Relaxed structures from a DFT study of AlH2Cp adsorbed on Al/Sc-terminated Al3Sc(111)

They can include metastable forms and reference structures, such as a clean host or a free molecule. Learned potentials proposed many of the starting structures, and made any amorphous part.

A slab (Al49C5H7Sc16), relaxed in rev-vdW-DF2 with the first 32 atoms held:
77
Lattice="11.5808 0 0 -5.7904 10.0292 0 0 0 25" pbc="T T F"
Sc 0 0 6
Al 2.895 0 6
Sc 5.79 0 6
Al 8.686 0 6
Al -1.448 2.507 6
Al 1.448 2.507 6
Al 4.343 2.507 6
Al 7.238 2.507 6
Sc -2.895 5.015 6
Al 0 5.015 6
Sc 2.895 5.015 6
Al 5.79 5.015 6
Al -4.343 7.522 6
Al -1.448 7.522 6
Al 1.448 7.522 6
Al 4.343 7.522 6
Al 1.448 0.836 8.364
Al 4.343 0.836 8.364
Al 7.238 0.836 8.364
Al 10.133 0.836 8.364
Sc 0 3.343 8.364
Al 2.895 3.343 8.364
Sc 5.79 3.343 8.364
Al 8.686 3.343 8.364
Al -1.448 5.85 8.364
Al 1.448 5.85 8.364
Al 4.343 5.85 8.364
Al 7.238 5.85 8.364
Sc -2.895 8.358 8.364
Al 0 8.358 8.364
Sc 2.895 8.358 8.364
Al 5.79 8.358 8.364
Sc 2.897 1.679 10.719
Sc 8.688 1.673 10.728
Al -1.423 4.174 10.75
Al -2.891 6.71 10.738
Sc -0.008 6.688 10.727
Al 2.879 6.702 10.741
Sc 5.79 6.68 10.705
Al 0.001 1.689 10.782
Al 5.792 1.71 10.765
Al 1.411 4.161 10.774
Al 4.366 4.167 10.765
Al 7.213 4.166 10.761
Al -4.335 9.184 10.784
Al -1.491 9.181 10.778
Al 1.459 9.177 10.754
Al 4.309 9.168 10.808
Sc 5.788 0.01 13.043
Sc -2.897 5.034 13.039
Sc 2.895 5.026 13.051
Al 7.229 2.53 13.222
Al -1.43 2.587 13.184
Al 5.788 5.018 13.233
Al -4.258 7.526 13.191
Al 4.273 7.49 13.197
Al -2.875 10.022 13.239
Al 2.85 10.001 13.216
Sc 5.778 10.015 13.156
Al 1.462 2.543 13.252
Al 4.365 2.54 13.273
Al -0.001 5.002 13.253
Al -1.449 7.544 13.278
Al 1.451 7.545 13.258
H 5.794 8.194 14.046
H 0.224 0.162 15.112
Al 10.266 0.857 15.389
H 7.495 1.399 16.392
H 9.304 3.389 16.608
C 8.505 1.303 16.783
C 9.46 2.35 16.887
C 9.134 0.092 17.201
H 2.886 9.135 17.203
C -0.904 1.791 17.388
C 10.466 0.4 17.594
H 0.025 2.331 17.554
H 5.425 9.714 17.92

A slab (Al49C5H7Sc16), relaxed in rev-vdW-DF2 with the first 32 atoms held:
77
Lattice="11.5808 0 0 -5.7904 10.0292 0 0 0 25" pbc="T T F"
Sc 0 0 6
Al 2.895 0 6
Sc 5.79 0 6
Al 8.686 0 6
Al -1.448 2.507 6
Al 1.448 2.507 6
Al 4.343 2.507 6
Al 7.238 2.507 6
Sc -2.895 5.015 6
Al 0 5.015 6
Sc 2.895 5.015 6
Al 5.79 5.015 6
Al -4.343 7.522 6
Al -1.448 7.522 6
Al 1.448 7.522 6
Al 4.343 7.522 6
Al 1.448 0.836 8.364
Al 4.343 0.836 8.364
Al 7.238 0.836 8.364
Al 10.133 0.836 8.364
Sc 0 3.343 8.364
Al 2.895 3.343 8.364
Sc 5.79 3.343 8.364
Al 8.686 3.343 8.364
Al -1.448 5.85 8.364
Al 1.448 5.85 8.364
Al 4.343 5.85 8.364
Al 7.238 5.85 8.364
Sc -2.895 8.358 8.364
Al 0 8.358 8.364
Sc 2.895 8.358 8.364
Al 5.79 8.358 8.364
Al 0.011 1.685 10.744
Sc 2.891 1.668 10.723
Al -1.434 4.196 10.74
Sc -0.002 6.694 10.726
Sc 5.792 6.681 10.716
Al 1.46 9.186 10.746
Al 5.792 1.707 10.769
Sc 8.705 1.687 10.788
Al 1.413 4.164 10.769
Al 4.37 4.159 10.77
Al 7.208 4.165 10.758
Al -2.901 6.726 10.764
Al 2.894 6.713 10.769
Al -4.328 9.175 10.754
Al -1.482 9.181 10.763
Al 4.314 9.177 10.767
Sc 8.666 5.025 13.043
Sc 2.887 5.005 13.055
Sc -0.01 10.02 13.051
Sc 5.775 10.011 13.074
Al 1.424 2.525 13.19
Al 7.175 2.521 13.204
Al -0.019 5.003 13.219
Al -4.327 7.531 13.236
Al 1.459 7.528 13.238
Al 4.333 7.479 13.248
Al 2.876 9.945 13.173
Al -2.891 9.982 13.222
Al 4.344 2.513 13.264
Al -1.429 2.57 13.299
Al 5.771 4.982 13.254
Al -1.469 7.528 13.265
H 0.131 0.351 15.024
H 9.89 2.329 14.998
Al 10.085 0.578 15.446
H 2.38 8.477 16.402
H 7.481 1.041 16.736
C 3.014 9.256 16.823
C 8.441 0.596 16.985
H 4.945 8.187 17.174
C 4.361 9.102 17.235
C 9.577 1.287 17.506
C 10.632 0.342 17.658
H 9.631 2.349 17.727
H 0.061 0.565 17.993

A slab (Al49C5H7Sc16), relaxed in rev-vdW-DF2 with the first 32 atoms held:
77
Lattice="11.5808 0 0 -5.7904 10.0292 0 0 0 25" pbc="T T F"
Sc 0 0 6
Al 2.895 0 6
Sc 5.79 0 6
Al 8.686 0 6
Al -1.448 2.507 6
Al 1.448 2.507 6
Al 4.343 2.507 6
Al 7.238 2.507 6
Sc -2.895 5.015 6
Al 0 5.015 6
Sc 2.895 5.015 6
Al 5.79 5.015 6
Al -4.343 7.522 6
Al -1.448 7.522 6
Al 1.448 7.522 6
Al 4.343 7.522 6
Al 1.448 0.836 8.364
Al 4.343 0.836 8.364
Al 7.238 0.836 8.364
Al 10.133 0.836 8.364
Sc 0 3.343 8.364
Al 2.895 3.343 8.364
Sc 5.79 3.343 8.364
Al 8.686 3.343 8.364
Al -1.448 5.85 8.364
Al 1.448 5.85 8.364
Al 4.343 5.85 8.364
Al 7.238 5.85 8.364
Sc -2.895 8.358 8.364
Al 0 8.358 8.364
Sc 2.895 8.358 8.364
Al 5.79 8.358 8.364
Sc 2.896 1.678 10.718
Sc 8.679 1.678 10.711
Al 7.237 4.158 10.733
Al -2.891 6.713 10.745
Sc -0.014 6.684 10.708
Sc 5.798 6.664 10.748
Al 4.335 9.211 10.748
Al 0.001 1.687 10.81
Al 5.785 1.72 10.776
Al -1.413 4.161 10.76
Al 1.416 4.169 10.792
Al 4.331 4.168 10.759
Al 2.878 6.702 10.768
Al -4.336 9.196 10.785
Al -1.492 9.175 10.773
Al 1.462 9.18 10.76
Sc 5.767 0.013 13.047
Sc -2.882 5.018 13.035
Al 4.22 7.593 13.004
Al -4.266 7.54 13.112
Al -1.433 2.537 13.224
Al 4.351 2.536 13.213
Al 7.232 2.514 13.235
Al -0.014 4.997 13.245
Sc 2.877 5.04 13.158
Al 1.393 7.563 13.243
Al 2.828 10.008 13.185
Sc 5.767 10 13.231
Al 1.42 2.507 13.259
Al 5.825 4.944 13.279
Al -1.466 7.54 13.264
Al -2.906 10.021 13.254
H 5.881 5.402 15.041
Al 4.404 6.3 15.216
H 3.162 5.185 15.294
H 0.272 0.458 15.705
C 5.443 9.626 15.993
H 9.183 0.509 16.163
H -4.613 8.042 16.275
C 5.929 8.367 16.321
C 4.036 9.669 16.293
C 4.813 7.556 16.799
C 3.652 8.446 16.803
H 2.653 8.17 17.136
H 4.972 6.82 17.599

A slab (Al49C5H7Sc16), relaxed in rev-vdW-DF2 with the first 32 atoms held:
77
Lattice="11.5808 0 0 -5.7904 10.0292 0 0 0 25" pbc="T T F"
Sc 0 0 6
Al 2.895 0 6
Sc 5.79 0 6
Al 8.686 0 6
Al -1.448 2.507 6
Al 1.448 2.507 6
Al 4.343 2.507 6
Al 7.238 2.507 6
Sc -2.895 5.015 6
Al 0 5.015 6
Sc 2.895 5.015 6
Al 5.79 5.015 6
Al -4.343 7.522 6
Al -1.448 7.522 6
Al 1.448 7.522 6
Al 4.343 7.522 6
Al 1.448 0.836 8.364
Al 4.343 0.836 8.364
Al 7.238 0.836 8.364
Al 10.133 0.836 8.364
Sc 0 3.343 8.364
Al 2.895 3.343 8.364
Sc 5.79 3.343 8.364
Al 8.686 3.343 8.364
Al -1.448 5.85 8.364
Al 1.448 5.85 8.364
Al 4.343 5.85 8.364
Al 7.238 5.85 8.364
Sc -2.895 8.358 8.364
Al 0 8.358 8.364
Sc 2.895 8.358 8.364
Al 5.79 8.358 8.364
Sc 2.887 1.669 10.727
Sc 8.686 1.677 10.723
Al 4.334 4.159 10.74
Al 7.231 4.162 10.744
Sc 0.005 6.687 10.715
Al -4.33 9.187 10.745
Al -0.007 1.708 10.762
Al 5.786 1.708 10.769
Al -1.425 4.175 10.755
Al 1.409 4.164 10.764
Al -2.894 6.719 10.766
Al 2.892 6.718 10.759
Sc 5.787 6.661 10.789
Al -1.472 9.181 10.77
Al 1.478 9.18 10.77
Al 4.313 9.174 10.767
Sc 0.003 0.014 13.048
Sc 2.876 5.027 13.043
Sc 5.795 0.012 13.054
Sc -2.889 5.038 13.075
Al -1.406 2.527 13.222
Al 4.343 2.529 13.22
Al 7.211 2.519 13.19
Al -0.001 4.997 13.236
Al -4.278 7.582 13.172
Al -1.414 7.551 13.245
Al 4.298 7.57 13.203
Al -2.895 10.016 13.244
Al 1.431 2.522 13.266
Al 5.744 4.966 13.298
Al 1.466 7.555 13.254
Al 2.891 10.025 13.265
H 8.445 4.733 15.025
H 5.82 5.313 14.998
Al 7.428 6.026 15.444
H -2.505 8.333 16.536
H 6.39 8.634 16.495
C -3.232 7.605 16.888
C 6.93 7.76 16.851
C 6.345 6.56 17.342
C -2.944 6.316 17.396
H 5.281 6.353 17.419
H -1.955 5.874 17.488
C 7.402 5.657 17.665
H 7.284 4.644 18.041

A slab (Al49C5H7Sc16), relaxed in rev-vdW-DF2 with the first 32 atoms held:
77
Lattice="11.5808 0 0 -5.7904 10.0292 0 0 0 25" pbc="T T F"
Sc 0 0 6
Al 2.895 0 6
Sc 5.79 0 6
Al 8.686 0 6
Al -1.448 2.507 6
Al 1.448 2.507 6
Al 4.343 2.507 6
Al 7.238 2.507 6
Sc -2.895 5.015 6
Al 0 5.015 6
Sc 2.895 5.015 6
Al 5.79 5.015 6
Al -4.343 7.522 6
Al -1.448 7.522 6
Al 1.448 7.522 6
Al 4.343 7.522 6
Al 1.448 0.836 8.364
Al 4.343 0.836 8.364
Al 7.238 0.836 8.364
Al 10.133 0.836 8.364
Sc 0 3.343 8.364
Al 2.895 3.343 8.364
Sc 5.79 3.343 8.364
Al 8.686 3.343 8.364
Al -1.448 5.85 8.364
Al 1.448 5.85 8.364
Al 4.343 5.85 8.364
Al 7.238 5.85 8.364
Sc -2.895 8.358 8.364
Al 0 8.358 8.364
Sc 2.895 8.358 8.364
Al 5.79 8.358 8.364
Sc 2.893 1.689 10.74
Al 5.793 1.694 10.748
Sc 8.681 1.673 10.731
Al -1.426 4.161 10.745
Al 1.413 4.164 10.745
Al 7.214 4.166 10.743
Sc 0.006 6.684 10.734
Sc 5.794 6.695 10.719
Al -0.012 1.696 10.754
Al 4.381 4.168 10.79
Al -2.891 6.719 10.763
Al 2.902 6.71 10.765
Al -4.316 9.191 10.77
Al -1.477 9.184 10.761
Al 1.474 9.175 10.759
Al 4.309 9.176 10.767
Sc 5.788 0 13.038
Sc 8.68 5.011 13.037
Sc 2.871 4.985 13.106
Sc 5.78 10.025 13.055
Al 1.431 2.407 13.22
Al -1.433 2.525 13.232
Al 4.349 2.463 13.233
Al 7.21 2.52 13.215
Al 5.829 5.047 13.206
Al -0.095 5.059 13.203
Al 1.471 7.568 13.228
Al 4.318 7.552 13.236
Al -4.337 7.533 13.258
Al -1.471 7.544 13.279
Al -2.896 9.986 13.269
Al 2.888 10.009 13.258
H 1.264 4.101 13.975
H 2.824 5.242 15.067
Al 4.216 4.311 15.372
H 6.916 3.684 16.393
H 5.039 1.771 16.678
C 5.911 3.829 16.781
C 4.921 2.822 16.929
H 5.823 6.045 17.137
C 5.33 5.077 17.166
C 3.731 3.441 17.417
H 2.783 2.942 17.599
C 3.992 4.827 17.577
H 3.269 5.58 17.879
